Relaxed structures from a DFT study of these cases:
- rutile TiO2 with 1 Be for Ti and 2 F for O in 16 formula units; lowest arrangement found, stress-free
- anatase TiO2 with 1 Be for Ti and 2 F for O in 16 formula units; lowest arrangement found, stress-free
- α-PbO2-type TiO2 with 1 Be for Ti and 2 F for O in 16 formula units; lowest arrangement found, stress-free

They can include metastable forms, forms that only their symmetry keeps from distorting, and reference structures, such as a clean host or a free molecule. Many lattices were held, and may come from another functional. Learned potentials proposed many of the starting structures, and made any amorphous part.

A crystal, started in the rutile structure (BeTi15O30F2), loosely relaxed in PBEsol with the lattice free:
{"group": "Cm", "cell": {"a": 13.016, "b": 11.716, "c": 9.175, "beta": 134.49}, "sites": [["Be", "2a", 0.1597, 0.5, 0.1922], ["F", "4b", 0.3896, 0.136, 0.7838], ["O", "2a", 0.1486, 0, 0.0044], ["O", "2a", 0.1488, 0, 0.497], ["O", "2a", 0.1508, 0.5, 0.5033], ["O", "2a", 0.1686, 0.5, 0.0273], ["O", "2a", 0.3206, 0.5, 0.4512], ["O", "2a", 0.3314, 0, 0.9879], ["O", "2a", 0.3394, 0, 0.4921], ["O", "2a", 0.343, 0.5, 0.9895], ["O", "4b", 0.0874, 0.1238, 0.6895], ["O", "4b", 0.0901, 0.129, 0.1887], ["O", "4b", 0.092, 0.3764, 0.6931], ["O", "4b", 0.0996, 0.379, 0.1972], ["O", "4b", 0.1471, 0.2537, 0.9977], ["O", "4b", 0.1478, 0.2506, 0.4973], ["O", "4b", 0.3405, 0.249, 0.4919], ["O", "4b", 0.3439, 0.2485, 0.9941], ["O", "4b", 0.3991, 0.1247, 0.3023], ["O", "4b", 0.4009, 0.3761, 0.7974], ["O", "4b", 0.4039, 0.3728, 0.3027], ["Ti", "2a", 0.4898, 0.5, 0.9791], ["Ti", "2a", 0.4973, 0.5, 0.4981], ["Ti", "2a", 0.498, 0, 0.4971], ["Ti", "4b", 0.0092, 0.2627, 0.0162], ["Ti", "4b", 0.2351, 0.1236, 0.4749], ["Ti", "4b", 0.2439, 0.3748, 0.9885], ["Ti", "4b", 0.2481, 0.3705, 0.5115], ["Ti", "4b", 0.2502, 0.1217, 0.9965], ["Ti", "4b", 0.4881, 0.252, 0.4897]]}

A crystal, started in the rutile structure (1 Be, 2 F, 30 O and 15 Ti atoms), loosely relaxed in PBEsol with the lattice free:
48
Lattice="4.6163 4.5749 5.8785 4.6224 4.5746 -5.8831 -4.6453 4.6036 -5.8783" pbc="T T T"
O 0.9 8.253 -10.286
Ti -0.009 9.068 -8.767
O 0.947 8.296 -7.366
Ti 2.302 11.279 -7.426
Ti 2.382 6.871 -7.319
Ti -2.336 6.865 -7.14
O -1.338 7.874 -6.043
O 1.459 5.961 -5.86
O 3.185 7.817 -5.889
O 1.442 10.601 -5.914
Ti -0.089 4.709 -5.769
Ti -0.053 9.123 -5.835
O 0.897 3.679 -4.41
O -0.812 5.485 -4.371
O 3.947 5.701 -4.384
Be 5.455 6.59 -4.373
Ti 2.32 6.897 -4.396
O 5.356 8.203 -4.381
O 0.901 8.279 -4.385
O 3.734 10.139 -4.429
O 3.221 3.251 -2.971
Ti 0.013 4.611 -2.959
O 6.007 6.02 -2.954
Ti 4.528 9.323 -3.034
O -1.396 3.204 -2.938
O 1.472 5.963 -2.94
O 3.186 7.836 -2.905
Ti 0.111 9.312 -2.945
O 6.04 10.537 -2.937
O 1.438 10.585 -2.93
O 0.908 3.677 -1.453
O -0.883 5.5 -1.47
O 3.773 5.529 -1.467
Ti 2.431 6.849 -1.469
F 5.547 8.263 -1.485
O 3.718 10.072 -1.453
O 0.922 8.299 -1.445
Ti 0.01 9.094 -0.059
Ti 0.106 4.565 -0.017
O 1.44 5.957 0.015
O 3.227 7.788 0.02
O 7.819 7.831 0.012
O 1.365 1.427 0.076
Ti 6.927 6.982 1.435
O 3.756 5.488 1.489
Ti 2.307 6.896 1.49
F 3.289 3.294 3.141
O 3.767 5.524 4.416

A crystal, started in the rutile structure (1 Be, 2 F, 30 O and 15 Ti atoms), loosely relaxed in PBEsol with the lattice free:
48
Lattice="4.5853 4.6389 5.8765 4.594 4.6362 -5.8812 -4.5847 4.6356 -5.8745" pbc="T T T"
F 0.912 8.426 -10.264
Ti 2.314 7.091 -7.415
O 0.866 8.354 -7.266
Ti 4.476 4.74 -6.008
Ti -0.018 4.664 -5.857
O 1.18 6.282 -5.857
O -1.324 7.703 -5.864
Be 0.28 7.786 -5.858
O 3.232 7.875 -5.867
Ti 4.554 9.313 -5.863
O 3.23 12.522 -5.867
O 0.896 8.33 -4.461
O 0.93 3.804 -4.414
O -0.946 5.522 -4.381
O 3.661 5.535 -4.402
Ti 2.43 6.952 -4.356
O 5.515 8.416 -4.41
O 3.686 10.219 -4.419
Ti 0.122 9.265 -3.138
O 3.175 7.94 -2.966
O 3.209 3.249 -2.92
O -1.423 3.291 -2.924
Ti 0.022 4.777 -2.947
O 1.338 6.123 -2.938
O 5.983 6.092 -2.9
O -1.383 7.868 -2.937
Ti 4.578 9.379 -2.898
O 5.933 10.765 -2.933
Ti 4.551 4.764 -2.681
O 3.571 5.685 -1.607
O 0.918 3.775 -1.457
Ti 6.933 7.066 -1.532
O 0.879 8.458 -1.481
O 3.646 10.166 -1.478
Ti 2.213 2.376 -1.437
O -0.916 5.573 -1.442
Ti 2.249 7.042 -1.41
O 5.513 8.439 -1.448
O 1.326 1.462 0.01
O 1.366 6.118 0.004
F 6.019 6.183 0.009
O 3.179 7.902 0.015
Ti 2.208 2.364 1.455
Ti 2.402 6.851 1.473
Ti 6.949 7.078 1.535
O 3.626 5.606 1.623
O 5.995 6.096 2.908
O 3.594 5.581 4.44

A crystal, started in the rutile structure (1 Be, 2 F, 30 O and 15 Ti atoms), loosely relaxed in PBEsol with the lattice free:
48
Lattice="4.6223 4.5745 5.8831 4.6169 4.5727 -5.8775 -4.6514 4.6018 -5.8817" pbc="T T T"
O 0.834 8.212 -10.308
Ti 0.034 9.036 -8.922
O 1.38 10.515 -8.789
Ti 2.374 6.999 -7.275
O 0.838 8.264 -7.333
F 1.281 5.904 -6.057
Ti 4.497 4.602 -5.907
O -3.232 5.96 -5.898
O 3.215 7.73 -5.829
Ti 0.043 9.067 -5.777
O 0.843 3.688 -4.423
O -0.949 5.498 -4.421
O 3.862 5.546 -4.388
Be 3.761 7.159 -4.39
O 5.274 8.048 -4.404
O 0.763 8.291 -4.377
O 3.675 10.098 -4.402
Ti 0.017 4.654 -2.978
O 3.235 7.749 -2.971
O 6.012 10.5 -2.964
O -1.49 3.19 -2.912
O 3.174 3.219 -2.937
Ti 4.577 9.27 -2.871
O 1.309 5.89 -2.754
Ti 2.203 6.996 -1.659
Ti 2.186 2.336 -1.459
O 0.824 3.643 -1.458
F 3.689 5.502 -1.476
Ti 6.826 6.864 -1.486
O 5.461 8.236 -1.458
O 0.837 8.29 -1.474
O 3.649 10.056 -1.477
O -0.991 5.482 -1.436
O 3.139 3.221 0.018
Ti -0.05 4.698 -0.046
O 1.391 5.919 0.022
O 5.992 5.96 0.017
O 3.147 7.756 -0.018
O 7.785 7.785 0.018
Ti 4.47 9.056 0.013
Ti 2.284 2.28 1.455
O 3.707 5.497 1.469
Ti 2.293 6.768 1.465
Ti 6.914 6.853 1.475
O 3.135 3.205 2.936
Ti 4.591 4.56 2.917
O 5.999 5.973 2.938
O 3.677 5.488 4.431

A crystal, started in the rutile structure (1 Be, 2 F, 30 O and 15 Ti atoms), loosely relaxed in PBEsol with the lattice free:
48
Lattice="4.6607 4.6142 5.8553 4.673 4.6157 -5.8661 -4.6196 4.5747 -5.8566" pbc="T T T"
O 1.029 8.232 -10.283
O -1.299 7.763 -8.767
O 1.611 10.54 -8.775
Ti 0.092 9.214 -8.739
Ti 2.362 6.841 -7.261
Ti -2.204 6.857 -7.332
O 1.041 8.217 -7.312
Ti 2.422 11.494 -7.341
O -3.089 5.925 -5.854
O -1.295 7.755 -5.863
O 3.302 7.812 -5.852
Ti 0.092 9.219 -5.886
O 1.604 10.545 -5.857
Ti -4.504 4.617 -5.839
O 1.56 5.974 -5.798
Ti 4.645 9 -5.839
O 1.044 3.683 -4.366
O -0.75 5.504 -4.374
O 3.849 5.506 -4.369
Ti -2.103 6.855 -4.377
O 5.696 8.313 -4.435
O 3.935 10.124 -4.409
Ti 2.541 11.496 -4.436
Ti 2.306 6.811 -4.255
O 1.033 8.247 -4.335
F 3.44 7.87 -3.097
Ti 0.153 4.484 -2.983
Ti 4.913 9.3 -2.974
O -1.338 3.23 -2.913
O 1.476 5.982 -2.853
O -1.349 7.795 -2.93
Ti 0.153 9.236 -2.923
O 1.563 10.548 -2.914
O 6.242 10.588 -2.937
O 3.949 5.45 -1.456
Be 0.883 6.597 -1.476
O 5.667 8.29 -1.483
O 3.898 10.088 -1.498
O 0.975 3.637 -1.446
O -0.562 5.679 -1.415
O 0.837 8.175 -1.448
F 1.503 6.006 -0.087
Ti 4.676 9.132 -0.058
O 7.935 7.851 0.017
O 3.42 7.86 0.132
Ti 2.52 7.046 1.449
O 3.827 5.496 1.461
O 3.861 5.556 4.408

A crystal, started in the rutile structure (1 Be, 2 F, 30 O and 15 Ti atoms), relaxed in PBEsol with the lattice free:
48
Lattice="4.589 4.6397 5.871 4.5926 4.6384 -5.8727 -4.5805 4.6299 -5.8699" pbc="T T T"
F 0.996 8.271 -10.443
F -1.413 7.738 -8.797
Ti 2.243 6.994 -7.369
Ti 2.367 11.537 -7.358
Ti -2.342 6.85 -7.264
O 0.992 8.279 -7.17
O -1.395 7.824 -5.894
O 3.248 7.806 -5.856
Ti 4.572 9.157 -5.851
Ti 4.442 4.69 -5.76
O -3.187 6.027 -5.847
O 1.406 5.993 -5.835
O 3.21 12.455 -5.825
Ti 2.252 11.495 -4.456
O 0.912 3.706 -4.38
O -0.914 5.508 -4.383
O 3.726 5.566 -4.355
Ti -2.212 6.914 -4.368
Ti 2.18 6.96 -4.438
O 0.96 8.362 -4.364
O 5.539 8.399 -4.415
O 3.663 10.113 -4.377
O -1.381 3.176 -2.939
Ti 0.044 4.614 -2.936
O 1.366 6.039 -2.925
Be 4.297 6.123 -2.936
O 5.907 6.211 -2.931
O 3.41 7.632 -2.938
O -1.332 7.814 -2.921
Ti 0.065 9.24 -2.902
Ti 4.62 9.264 -2.941
O 5.987 10.674 -2.942
O 0.909 3.705 -1.473
O -0.921 5.502 -1.464
O 3.706 5.586 -1.52
O 0.961 8.371 -1.483
O 3.668 10.119 -1.477
Ti 2.197 6.943 -1.395
O 5.536 8.396 -1.441
Ti 4.526 4.614 -0.212
O 1.406 6.012 -0.007
O 5.972 6.05 0.002
O 3.234 7.815 0.012
Ti 4.606 9.198 -0.024
O 3.693 5.487 1.461
Ti 2.426 6.824 1.483
O 5.952 6.051 2.945
O 3.696 5.476 4.453

A crystal, started in the rutile structure (1 Be, 2 F, 30 O and 15 Ti atoms), relaxed in r2SCAN+rVV10 with the lattice free:
48
Lattice="4.5769 4.6279 5.8892 4.58 4.6264 -5.8905 -4.5713 4.6209 -5.8881" pbc="T T T"
F 0.992 8.261 -10.458
F -1.399 7.724 -8.824
Ti 2.235 6.981 -7.389
Ti 2.348 11.514 -7.38
Ti -2.337 6.841 -7.289
O 0.987 8.271 -7.213
O -3.184 6.015 -5.867
O 1.396 5.985 -5.856
O -1.386 7.802 -5.911
O 3.239 7.787 -5.874
Ti 4.563 9.146 -5.867
Ti 4.431 4.68 -5.78
O 3.209 12.422 -5.844
Ti 2.245 11.472 -4.467
O 0.918 3.7 -4.395
O -0.915 5.492 -4.4
O 3.708 5.544 -4.363
Ti -2.22 6.9 -4.382
Ti 2.178 6.946 -4.448
O 0.956 8.347 -4.381
O 5.527 8.375 -4.429
O 3.651 10.087 -4.389
O 5.966 10.649 -2.951
O -1.373 3.168 -2.95
Ti 0.036 4.604 -2.941
O 1.354 6.031 -2.934
Be 4.292 6.063 -2.943
O 5.89 6.178 -2.939
O 3.394 7.616 -2.946
O -1.332 7.794 -2.931
Ti 0.055 9.22 -2.915
Ti 4.605 9.24 -2.944
O 0.914 3.699 -1.476
O -0.922 5.485 -1.468
O 3.687 5.566 -1.527
O 0.955 8.356 -1.485
O 3.656 10.093 -1.482
Ti 2.191 6.932 -1.404
O 5.524 8.372 -1.445
Ti 4.52 4.599 -0.215
O 1.393 6.003 -0.005
O 5.955 6.038 0.004
O 3.225 7.796 0.013
Ti 4.593 9.18 -0.016
O 3.678 5.474 1.465
Ti 2.412 6.811 1.489
O 5.938 6.038 2.954
O 3.681 5.464 4.466

A crystal, started in the rutile structure (1 Be, 2 F, 30 O and 15 Ti atoms), relaxed in LDA with the lattice free:
48
Lattice="4.542 4.596 5.8289 4.5443 4.5949 -5.8298 -4.5347 4.5877 -5.828" pbc="T T T"
F 0.986 8.196 -10.359
F -1.383 7.67 -8.733
Ti 2.226 6.924 -7.315
Ti 2.323 11.438 -7.302
Ti -2.317 6.8 -7.216
O 0.985 8.207 -7.124
O 1.388 5.936 -5.799
O -3.16 5.97 -5.805
O -1.375 7.75 -5.847
O 3.219 7.728 -5.813
Ti 4.525 9.089 -5.807
O 3.186 12.336 -5.787
Ti 4.404 4.645 -5.732
O -0.907 5.451 -4.357
Ti 2.17 6.888 -4.407
O 5.489 8.314 -4.381
Ti 2.23 11.401 -4.418
O 0.914 3.673 -4.348
O 3.678 5.506 -4.32
Ti -2.208 6.857 -4.338
O 0.954 8.29 -4.341
O 3.622 10.017 -4.345
O -1.361 3.149 -2.922
Ti 0.03 4.573 -2.91
O 1.341 5.991 -2.904
Be 4.247 6.043 -2.912
O 5.839 6.14 -2.909
O 3.376 7.558 -2.915
O -1.313 7.735 -2.9
Ti 0.059 9.153 -2.894
Ti 4.571 9.176 -2.912
O 5.919 10.574 -2.922
O 0.91 3.672 -1.462
O -0.916 5.444 -1.45
O 3.655 5.528 -1.508
O 0.951 8.301 -1.461
O 3.628 10.024 -1.466
Ti 2.176 6.879 -1.394
O 5.485 8.311 -1.432
Ti 4.486 4.571 -0.2
O 1.381 5.956 -0.003
O 5.904 5.995 0.005
O 3.202 7.741 0.012
Ti 4.552 9.121 -0.012
O 3.649 5.434 1.452
Ti 2.388 6.768 1.47
O 5.892 5.997 2.924
O 3.65 5.428 4.415

A crystal, started in the columbite structure (1 Be, 2 F, 30 O and 15 Ti atoms), loosely relaxed in PBEsol with the lattice free:
48
Lattice="4.5623 5.5083 0.002 4.5373 -5.4876 0.0021 -0.0045 0 -9.7519" pbc="T T T"
O 3.29 -3.416 -9.363
O 3.488 -0.646 -9.365
O 8.04 -0.657 -9.348
O 3.292 2.095 -9.35
Ti 6.743 -1.777 -8.588
Ti 2.244 -1.787 -8.537
Ti 4.564 0.972 -8.524
Ti 4.473 -4.587 -8.427
O 5.753 -3.387 -7.708
O 1.065 -0.655 -7.661
O 5.57 -0.634 -7.72
O 5.751 2.129 -7.721
O 7.973 0.755 -6.958
F 3.253 3.357 -6.974
O 3.31 -2.058 -6.933
O 3.501 0.675 -6.907
Ti 4.525 -0.948 -6.08
Be 0.911 -0.78 -6.102
Ti 2.248 1.797 -6.098
Ti 6.791 1.821 -6.082
O 5.785 -2.1 -5.275
O 1.058 0.59 -5.297
O 5.571 0.656 -5.266
O 5.854 3.451 -5.293
O 3.314 -3.431 -4.474
O 3.508 -0.658 -4.478
O 3.305 2.107 -4.49
F 7.965 -0.623 -4.386
Ti 2.225 -1.808 -3.684
Ti 4.545 0.981 -3.666
Ti 4.538 -4.538 -3.642
Ti 6.739 -1.865 -3.597
O 1.001 -0.662 -2.86
O 5.755 -3.399 -2.833
O 5.567 -0.66 -2.838
O 5.784 2.1 -2.843
O 8.063 0.664 -2.053
O 3.301 -2.103 -2.039
O 3.493 0.643 -2.045
O 3.307 3.397 -2.045
Ti 4.476 -0.946 -1.228
Ti 2.255 1.737 -1.152
Ti 6.832 1.798 -1.188
Ti 4.537 4.538 -1.215
O 5.766 -2.101 -0.406
O 1.028 0.62 -0.402
O 5.581 0.658 -0.397
O 5.784 3.405 -0.407

A crystal, started in the columbite structure (1 Be, 2 F, 30 O and 15 Ti atoms), loosely relaxed in PBEsol with the lattice free:
48
Lattice="4.5276 5.4928 -0.0346 4.5515 -5.5127 -0.0136 0.0521 0.0188 -9.7773" pbc="T T T"
O 3.385 -3.408 -9.418
O 3.586 -0.627 -9.414
O 8.108 -0.644 -9.435
O 3.362 2.126 -9.409
Ti 4.701 -4.631 -8.59
Ti 4.58 0.971 -8.646
Ti 2.307 -1.758 -8.52
Ti 6.921 -1.761 -8.529
O 1.172 -0.538 -7.913
O 5.831 -3.363 -7.778
O 5.799 2.138 -7.786
O 5.662 -0.634 -7.748
O 3.551 0.661 -6.99
F 8.03 0.79 -7.038
O 3.343 -2.061 -6.934
O 3.343 3.383 -6.889
Ti 2.382 1.859 -6.256
Ti 4.595 -0.934 -6.14
Ti 6.689 1.94 -6.1
Be 4.168 3.625 -5.458
O 5.77 -2.095 -5.311
O 5.595 0.663 -5.32
F 1.145 0.757 -5.261
O 5.75 3.369 -5.301
O 3.45 2.242 -4.622
O 3.337 -3.408 -4.516
O 8.082 -0.726 -4.526
O 3.497 -0.618 -4.532
Ti 4.446 -4.636 -3.693
Ti 2.304 -1.758 -3.681
Ti 6.737 -1.779 -3.686
Ti 4.567 0.98 -3.647
O 5.802 -3.418 -2.924
O 1.054 -0.645 -2.859
O 5.573 -0.616 -2.875
O 5.782 2.102 -2.886
O 3.336 -2.088 -2.075
O 3.499 0.681 -2.093
O 8.046 0.654 -2.138
O 3.296 3.418 -2.078
Ti 2.254 1.838 -1.294
Ti 4.552 4.526 -1.273
Ti 4.561 -0.967 -1.2
Ti 6.855 1.837 -1.202
O 1.013 0.703 -0.463
O 5.782 3.403 -0.473
O 5.808 -2.081 -0.422
O 5.584 0.656 -0.443

A crystal, started in the columbite structure (1 Be, 2 F, 30 O and 15 Ti atoms), loosely relaxed in PBEsol with the lattice free:
48
Lattice="4.5145 5.4842 -0.0428 4.5648 -5.5259 -0.0022 0.0486 0.0364 -9.7638" pbc="T T T"
O 3.328 -3.418 -9.375
O 8.057 -0.689 -9.39
O 3.311 2.107 -9.364
O 3.554 -0.667 -9.333
Ti 4.582 -4.524 -8.552
Ti 4.507 0.955 -8.571
Ti 2.36 -1.802 -8.535
Ti 6.874 -1.842 -8.515
O 5.791 2.061 -7.76
O 5.805 -3.421 -7.723
O 1.069 -0.661 -7.702
O 5.611 -0.678 -7.701
O 8.072 0.593 -6.966
O 3.322 -2.08 -6.884
O 3.515 0.654 -6.929
O 3.32 3.401 -6.94
Ti 6.874 1.761 -6.192
Ti 4.595 4.555 -6.161
Ti 4.667 -0.88 -6.113
Ti 2.316 1.782 -6.045
O 5.788 -2.108 -5.296
O 1.063 0.61 -5.261
O 5.559 0.714 -5.319
O 5.641 3.253 -5.216
O 3.361 -3.414 -4.494
F 3.419 -0.749 -4.534
O 8.057 -0.678 -4.521
O 3.332 2.124 -4.53
Be 4.906 1.877 -4.371
Ti 4.496 -4.592 -3.676
Ti 6.857 -1.843 -3.69
Ti 2.208 -1.861 -3.516
O 5.799 -3.485 -2.851
O 5.752 2.106 -2.944
O 5.629 -0.817 -2.782
O 1.029 -0.659 -2.796
O 7.998 0.603 -2.086
O 3.299 -2.132 -2.023
O 3.301 3.333 -2.045
F 3.381 0.557 -1.917
Ti 4.631 -0.962 -1.293
Ti 6.732 1.738 -1.321
Ti 2.145 1.849 -1.231
Ti 4.504 4.491 -1.213
O 5.758 -2.17 -0.398
O 0.996 0.636 -0.387
O 5.524 0.607 -0.438
O 5.729 3.353 -0.431

A crystal, started in the columbite structure (1 Be, 2 F, 30 O and 15 Ti atoms), loosely relaxed in PBEsol with the lattice free:
48
Lattice="4.5198 5.4879 -0.0309 4.5572 -5.5188 0.0083 0.0244 0.0351 -9.7756" pbc="T T T"
O 3.426 -0.678 -9.433
O 8.032 -0.648 -9.38
O 3.323 2.151 -9.421
O 3.314 -3.395 -9.339
Be 4.886 1.922 -9.311
Ti 4.503 -4.564 -8.521
Ti 6.82 -1.84 -8.545
Ti 2.359 -1.72 -8.528
F 5.649 2.064 -7.857
O 5.798 -3.467 -7.712
O 1.017 -0.67 -7.692
O 5.627 -0.794 -7.648
O 3.282 -2.133 -6.917
O 8.003 0.633 -6.932
O 3.31 3.34 -6.921
F 3.376 0.565 -6.793
Ti 4.61 -0.944 -6.165
Ti 2.188 1.891 -6.072
Ti 4.545 4.502 -6.115
Ti 6.853 1.782 -6.018
O 5.753 -2.145 -5.262
O 1.016 0.638 -5.262
O 5.534 0.629 -5.325
O 5.763 3.357 -5.315
O 3.308 -3.456 -4.467
O 8.022 -0.712 -4.49
O 3.277 2.072 -4.478
O 3.505 -0.694 -4.448
Ti 4.485 0.92 -3.668
Ti 4.624 -4.616 -3.62
Ti 2.309 -1.793 -3.602
Ti 6.796 -1.798 -3.608
O 5.762 2.062 -2.867
O 5.765 -3.437 -2.823
O 1.025 -0.664 -2.801
O 5.562 -0.675 -2.82
O 8.034 0.577 -2.052
O 3.469 0.654 -2.052
O 3.275 -2.102 -2.001
O 3.286 3.395 -2.044
Ti 6.857 1.765 -1.305
Ti 4.496 4.523 -1.203
Ti 4.576 -0.854 -1.102
Ti 2.265 1.765 -1.144
O 5.751 -2.125 -0.389
O 1.005 0.602 -0.367
O 5.534 0.719 -0.436
O 5.611 3.239 -0.287

A crystal, started in the columbite structure (1 Be, 2 F, 30 O and 15 Ti atoms), loosely relaxed in PBEsol with the lattice free:
48
Lattice="4.5556 5.5096 0.0084 4.5303 -5.4885 -0.0016 -0.0073 -0.0089 -9.7686" pbc="T T T"
F 3.386 -3.499 -9.395
O 8.048 -0.663 -9.372
F 3.554 -0.603 -9.421
O 3.316 2.08 -9.357
Ti 6.807 -1.781 -8.562
Ti 4.694 -4.681 -8.5
Ti 4.553 0.963 -8.512
Be 5.949 3.523 -8.535
O 5.572 -0.629 -7.75
O 5.754 2.159 -7.751
O 5.786 -3.405 -7.721
O 1.006 -0.7 -7.734
O 3.51 0.65 -6.929
O 8.064 0.663 -6.922
O 3.317 3.416 -6.926
O 3.367 -2.144 -6.792
Ti 4.504 -0.96 -6.152
Ti 6.914 1.887 -6.153
Ti 2.255 1.801 -6.075
Ti 4.53 4.538 -6.067
O 5.8 -2.082 -5.275
O 1.042 0.66 -5.273
O 5.612 0.719 -5.272
O 5.787 3.438 -5.244
O 3.526 -0.624 -4.466
O 8.051 -0.625 -4.461
O 3.324 2.114 -4.481
O 3.292 -3.402 -4.444
Ti 2.29 -1.769 -3.673
Ti 6.827 -1.799 -3.684
Ti 4.6 0.954 -3.745
Ti 4.524 -4.521 -3.625
O 5.778 -3.387 -2.828
O 1.047 -0.65 -2.829
O 5.6 -0.638 -2.839
O 5.789 2.117 -2.801
O 3.309 -2.08 -2.019
O 3.536 0.658 -2.031
O 8.058 0.682 -2.01
O 3.33 3.399 -2.034
Ti 4.582 -0.948 -1.28
Ti 2.324 1.785 -1.242
Ti 6.765 1.842 -1.239
Ti 4.572 4.536 -1.22
O 5.771 -2.072 -0.394
O 1.076 0.643 -0.39
O 5.614 0.68 -0.389
O 5.782 3.417 -0.325

A crystal, started in the columbite structure (1 Be, 2 F, 30 O and 15 Ti atoms), loosely relaxed in PBEsol with the lattice free:
48
Lattice="4.5166 5.4786 -0.0238 4.5693 -5.5223 -0.011 0.0376 0.0115 -9.7645" pbc="T T T"
O 3.355 -3.384 -9.377
O 3.576 -0.651 -9.377
O 8.089 -0.67 -9.41
O 3.337 2.127 -9.429
Ti 4.554 -4.52 -8.555
Ti 6.91 -1.895 -8.619
Ti 4.522 0.941 -8.594
Ti 2.418 -1.796 -8.431
F 5.72 -0.599 -7.892
O 5.8 -3.373 -7.764
O 5.782 2.088 -7.78
O 1.075 -0.638 -7.722
O 3.481 0.709 -7.054
O 8.056 0.615 -6.994
O 3.335 -2.107 -6.88
O 3.263 3.419 -6.938
Ti 2.351 1.736 -6.195
Ti 6.777 1.736 -6.199
Ti 4.583 4.562 -6.155
Be 4.084 -1.894 -5.456
F 5.667 -2.075 -5.323
O 1.03 0.677 -5.299
O 5.653 0.72 -5.251
O 5.732 3.401 -5.309
O 3.457 -3.257 -4.618
O 3.5 -0.731 -4.491
O 8.035 -0.645 -4.529
O 3.263 2.114 -4.534
Ti 4.505 0.826 -3.84
Ti 4.544 -4.549 -3.695
Ti 2.177 -1.789 -3.615
Ti 6.913 -1.801 -3.614
O 5.798 -3.397 -2.901
O 5.591 -0.679 -2.886
O 5.769 2.082 -2.905
O 1.023 -0.591 -2.837
O 3.302 -2.083 -2.058
O 3.492 0.653 -2.083
O 8.033 0.668 -2.118
O 3.303 3.419 -2.078
Ti 4.571 -0.961 -1.26
Ti 2.269 1.756 -1.307
Ti 6.776 1.785 -1.304
Ti 4.601 4.555 -1.17
O 5.555 0.655 -0.46
O 5.789 -2.111 -0.449
O 1.03 0.666 -0.412
O 5.771 3.409 -0.427

A crystal, started in the columbite structure (1 Be, 2 F, 30 O and 15 Ti atoms), relaxed in PBEsol with the lattice free:
48
Lattice="4.5213 5.493 -0.0354 4.5541 -5.5202 -0.0087 0.0476 0.0238 -9.7675" pbc="T T T"
O 3.379 -3.356 -9.41
O 3.56 -0.63 -9.406
O 8.135 -0.626 -9.369
O 3.35 2.141 -9.392
Ti 4.601 -4.526 -8.657
Ti 2.388 -1.851 -8.607
Ti 4.575 0.989 -8.61
Ti 6.983 -1.806 -8.449
F 1.187 -0.557 -7.859
O 5.81 -3.401 -7.774
O 5.647 -0.638 -7.752
O 5.795 2.147 -7.792
F 8.013 0.792 -7.053
O 3.324 -2.049 -6.959
O 3.542 0.661 -6.99
O 3.336 3.414 -6.886
Ti 4.614 -0.913 -6.179
Ti 2.264 1.76 -6.185
Ti 6.69 1.958 -6.072
Be 4.139 3.604 -5.461
O 5.762 -2.085 -5.314
O 5.586 0.664 -5.321
O 5.731 3.367 -5.297
O 1.128 0.747 -5.241
O 3.432 2.239 -4.622
O 3.322 -3.395 -4.514
O 8.062 -0.75 -4.513
O 3.505 -0.608 -4.523
Ti 4.536 -4.679 -3.838
Ti 2.311 -1.751 -3.68
Ti 6.715 -1.791 -3.68
Ti 4.501 0.951 -3.676
O 5.798 -3.41 -2.899
O 5.566 -0.613 -2.867
O 5.758 2.1 -2.893
O 1.055 -0.646 -2.842
O 3.319 -2.093 -2.074
O 8.04 0.636 -2.101
O 3.488 0.69 -2.097
O 3.286 3.422 -2.07
Ti 6.816 1.767 -1.359
Ti 2.247 1.863 -1.305
Ti 4.537 4.549 -1.278
Ti 4.589 -0.977 -1.201
O 5.762 3.421 -0.457
O 5.797 -2.084 -0.425
O 1.019 0.703 -0.424
O 5.579 0.659 -0.447

A crystal, started in the columbite structure (1 Be, 2 F, 30 O and 15 Ti atoms), loosely relaxed in r2SCAN+rVV10 with the lattice free:
48
Lattice="4.5218 5.4944 -0.0351 4.5468 -5.5152 -0.0103 0.0489 0.0222 -9.7721" pbc="T T T"
O 3.378 -3.353 -9.413
O 3.552 -0.625 -9.413
O 8.126 -0.617 -9.377
O 3.354 2.145 -9.398
Ti 4.6 -4.522 -8.654
Ti 2.386 -1.846 -8.612
Ti 4.574 0.992 -8.613
Ti 6.979 -1.794 -8.455
O 5.799 -3.393 -7.773
F 1.181 -0.556 -7.849
O 5.645 -0.629 -7.754
O 5.789 2.153 -7.793
F 8.007 0.783 -7.052
O 3.326 -2.057 -6.965
O 3.536 0.658 -6.996
O 3.345 3.413 -6.893
Ti 4.605 -0.914 -6.18
Ti 2.262 1.759 -6.181
Ti 6.686 1.954 -6.077
Be 4.151 3.633 -5.485
O 5.754 -2.088 -5.316
O 1.125 0.733 -5.253
O 5.587 0.661 -5.32
O 5.728 3.37 -5.303
O 3.428 2.24 -4.621
O 3.32 -3.388 -4.521
O 8.055 -0.74 -4.528
O 3.5 -0.601 -4.528
Ti 4.54 -4.663 -3.841
Ti 6.72 -1.778 -3.689
Ti 2.308 -1.747 -3.685
Ti 4.498 0.959 -3.678
O 5.787 -3.404 -2.9
O 5.566 -0.608 -2.868
O 5.753 2.109 -2.892
O 1.057 -0.641 -2.843
O 3.319 -2.096 -2.077
O 8.03 0.634 -2.107
O 3.482 0.686 -2.099
O 3.29 3.417 -2.073
Ti 6.812 1.768 -1.357
Ti 2.245 1.859 -1.301
Ti 4.534 4.548 -1.279
Ti 4.584 -0.975 -1.207
O 5.757 3.417 -0.453
O 5.786 -2.085 -0.425
O 1.023 0.695 -0.417
O 5.579 0.657 -0.445
